Relaxed structures from a DFT study of MeNH2 adsorbed on Si(100)-(2×1), with one OH and one H on each dimer, and every OH on the same side of the row

They can include metastable forms and reference structures, such as a clean host or a free molecule. Learned potentials proposed many of the starting structures, and made any amorphous part.

A slab (CH29NO4Si56), relaxed in r2SCAN+rVV10 with the first 32 atoms held:
91
Lattice="10.8715 0 0 0 10.8715 0 0 0 28" pbc="T T F"
H 0.806 0.806 5.006
H 6.239 0.804 5
H 1.912 1.912 5.006
H 7.35 1.914 5
H 3.524 3.524 5.006
H 8.957 3.522 5
H 4.63 4.63 5.006
H 10.068 4.632 5
H 0.804 6.239 5
H 6.242 6.242 5.006
H 7.348 7.348 5.006
H 1.914 7.35 5
H 3.522 8.957 5
H 8.959 8.959 5.006
H 4.632 10.068 5
H 10.066 10.066 5.006
Si 0 0 5.928
Si 5.436 0 5.928
Si 2.718 2.718 5.928
Si 8.154 2.718 5.928
Si 0 5.436 5.928
Si 5.436 5.436 5.928
Si 2.718 8.154 5.928
Si 8.154 8.154 5.928
Si 4.077 1.359 7.287
Si 9.513 1.359 7.287
Si 1.359 4.077 7.287
Si 6.795 4.077 7.287
Si 4.077 6.795 7.287
Si 9.513 6.795 7.287
Si 1.359 9.513 7.287
Si 6.795 9.513 7.287
Si 8.13 0.022 8.644
Si 5.453 2.691 8.643
Si 10.849 2.743 8.644
Si 8.178 5.422 8.644
Si 2.694 5.458 8.645
Si 0.017 8.128 8.643
Si 5.415 8.177 8.645
Si 2.747 10.852 8.643
Si 1.368 1.366 9.917
Si 4.072 4.071 9.921
Si 6.801 6.805 9.928
Si 9.501 9.502 9.922
Si 6.788 1.354 10.08
Si 9.516 4.086 10.078
Si 1.353 6.793 10.079
Si 4.083 9.517 10.082
Si 5.457 5.413 11.221
Si 0.027 10.845 11.208
Si 2.712 2.724 11.261
Si 8.146 8.162 11.275
Si 8.153 2.721 11.457
Si 10.87 5.439 11.492
Si 2.726 8.145 11.464
Si 5.446 10.862 11.497
Si 9.594 1.272 12.647
Si 4.011 1.429 12.73
Si 6.738 4.142 12.729
Si 4.168 6.71 12.674
Si 9.435 6.863 12.746
Si 1.296 9.566 12.719
Si 1.422 4.016 12.765
Si 6.852 9.434 12.793
Si 2.201 0.504 13.922
Si 0.466 2.19 13.922
Si 4.934 3.229 13.936
Si 3.236 4.961 13.946
Si 10.373 8.661 13.944
Si 8.687 10.399 13.935
Si 7.64 5.936 13.959
Si 5.893 7.619 14.001
H 2.542 0.145 15.337
H 5.3 2.857 15.34
H 8.022 5.54 15.349
H 10.749 8.313 15.348
O 10.717 2.472 15.45
O 8.315 0.082 15.472
H 4.867 0.16 15.494
O 2.812 5.433 15.483
O 5.348 7.939 15.508
H 8.901 0.784 15.782
H 5.362 8.937 15.777
H 3.371 6.127 15.853
H 0.359 3.044 16.027
N 5.417 10.484 16.149
H 6.383 10.792 16.052
C 4.934 10.711 17.516
H 3.902 10.372 17.596
H 4.981 0.888 17.823
H 5.536 10.12 18.206

A slab (CH29NO4Si56), relaxed in r2SCAN+rVV10 with the first 32 atoms held:
91
Lattice="10.8715 0 0 0 10.8715 0 0 0 28" pbc="T T F"
H 0.806 0.806 5.006
H 6.239 0.804 5
H 1.912 1.912 5.006
H 7.35 1.914 5
H 3.524 3.524 5.006
H 8.957 3.522 5
H 4.63 4.63 5.006
H 10.068 4.632 5
H 0.804 6.239 5
H 6.242 6.242 5.006
H 7.348 7.348 5.006
H 1.914 7.35 5
H 3.522 8.957 5
H 8.959 8.959 5.006
H 4.632 10.068 5
H 10.066 10.066 5.006
Si 0 0 5.928
Si 5.436 0 5.928
Si 2.718 2.718 5.928
Si 8.154 2.718 5.928
Si 0 5.436 5.928
Si 5.436 5.436 5.928
Si 2.718 8.154 5.928
Si 8.154 8.154 5.928
Si 4.077 1.359 7.287
Si 9.513 1.359 7.287
Si 1.359 4.077 7.287
Si 6.795 4.077 7.287
Si 4.077 6.795 7.287
Si 9.513 6.795 7.287
Si 1.359 9.513 7.287
Si 6.795 9.513 7.287
Si 8.131 0.026 8.643
Si 5.459 2.704 8.644
Si 10.847 2.74 8.645
Si 8.171 5.411 8.643
Si 2.697 5.459 8.645
Si 0.029 8.135 8.643
Si 5.412 8.176 8.644
Si 2.735 10.845 8.643
Si 1.354 1.353 9.921
Si 4.083 4.087 9.928
Si 6.783 6.784 9.922
Si 9.521 9.52 9.916
Si 6.798 1.369 10.078
Si 9.507 4.075 10.079
Si 1.364 6.799 10.082
Si 4.07 9.508 10.08
Si 2.739 2.695 11.221
Si 8.18 8.127 11.208
Si 10.865 0.007 11.26
Si 5.428 5.444 11.274
Si 5.434 0.004 11.457
Si 8.151 2.722 11.492
Si 0.007 5.428 11.464
Si 2.728 8.144 11.497
Si 6.875 9.426 12.647
Si 4.019 1.424 12.729
Si 1.449 3.993 12.674
Si 6.717 4.146 12.746
Si 9.449 6.848 12.719
Si 1.292 9.583 12.728
Si 9.575 1.299 12.764
Si 4.133 6.716 12.792
Si 2.215 0.511 13.936
Si 0.517 2.243 13.945
Si 7.653 5.944 13.945
Si 5.967 7.682 13.935
Si 10.353 8.659 13.921
Si 8.618 10.345 13.921
Si 4.922 3.218 13.959
Si 3.175 4.901 14.001
H 2.58 0.138 15.34
H 5.304 2.823 15.349
H 8.029 5.595 15.348
H 10.693 8.301 15.335
H 2.154 8.311 15.445
O 7.998 10.627 15.449
O 0.092 2.713 15.483
O 2.633 5.223 15.509
O 5.593 8.236 15.472
H 2.64 6.223 15.772
H 6.179 8.938 15.783
H 0.65 3.406 15.855
H 8.512 0.328 16.026
H 3.653 8.082 16.048
N 2.684 7.776 16.126
H 1.133 7.679 17.534
C 2.164 8.029 17.473
H 2.19 9.086 17.756
H 2.754 7.462 18.193

A slab (CH29NO4Si56), relaxed in r2SCAN+rVV10 with the first 32 atoms held:
91
Lattice="10.8715 0 0 0 10.8715 0 0 0 28" pbc="T T F"
H 0.806 0.806 5.006
H 6.239 0.804 5
H 1.912 1.912 5.006
H 7.35 1.914 5
H 3.524 3.524 5.006
H 8.957 3.522 5
H 4.63 4.63 5.006
H 10.068 4.632 5
H 0.804 6.239 5
H 6.242 6.242 5.006
H 7.348 7.348 5.006
H 1.914 7.35 5
H 3.522 8.957 5
H 8.959 8.959 5.006
H 4.632 10.068 5
H 10.066 10.066 5.006
Si 0 0 5.928
Si 5.436 0 5.928
Si 2.718 2.718 5.928
Si 8.154 2.718 5.928
Si 0 5.436 5.928
Si 5.436 5.436 5.928
Si 2.718 8.154 5.928
Si 8.154 8.154 5.928
Si 4.077 1.359 7.287
Si 9.513 1.359 7.287
Si 1.359 4.077 7.287
Si 6.795 4.077 7.287
Si 4.077 6.795 7.287
Si 9.513 6.795 7.287
Si 1.359 9.513 7.287
Si 6.795 9.513 7.287
Si 8.129 0.02 8.644
Si 5.454 2.687 8.643
Si 10.851 2.742 8.642
Si 8.179 5.423 8.644
Si 2.694 5.458 8.642
Si 0.012 8.13 8.646
Si 5.415 8.179 8.644
Si 2.748 10.854 8.644
Si 1.369 1.368 9.919
Si 4.071 4.069 9.916
Si 6.805 6.811 9.927
Si 9.493 9.501 9.931
Si 6.785 1.344 10.082
Si 9.518 4.084 10.075
Si 1.355 6.795 10.075
Si 4.087 9.52 10.084
Si 5.461 5.412 11.205
Si 0.025 10.845 11.208
Si 2.714 2.726 11.263
Si 8.133 8.168 11.295
Si 8.154 2.713 11.447
Si 0.003 5.441 11.484
Si 2.728 8.149 11.458
Si 5.449 10.853 11.514
Si 9.587 1.267 12.647
Si 4.014 1.432 12.734
Si 6.74 4.135 12.706
Si 4.175 6.712 12.655
Si 9.445 6.862 12.739
Si 1.296 9.566 12.716
Si 1.425 4.025 12.766
Si 6.844 9.431 12.845
Si 2.19 0.518 13.907
Si 0.456 2.199 13.91
Si 4.941 3.236 13.925
Si 3.251 4.967 13.934
Si 7.661 5.911 13.939
Si 10.376 8.658 13.943
Si 5.905 7.567 14.018
Si 8.694 10.402 13.962
H 2.494 0.184 15.336
H 5.319 2.895 15.331
H 8.032 5.511 15.331
H 10.764 8.303 15.343
O 10.719 2.477 15.445
O 8.375 0.08 15.502
H 5.163 0.23 15.462
O 2.876 5.462 15.479
O 5.394 7.657 15.568
H 8.948 0.806 15.78
H 3.524 6.088 15.831
H 0.352 3.071 16.007
H 5.013 8.49 16.029
C 5.224 0.052 16.537
H 3.462 9.874 16.658
H 6.271 10.752 16.775
N 4.444 9.723 16.865
H 4.875 0.953 17.049
H 4.511 9.514 17.855
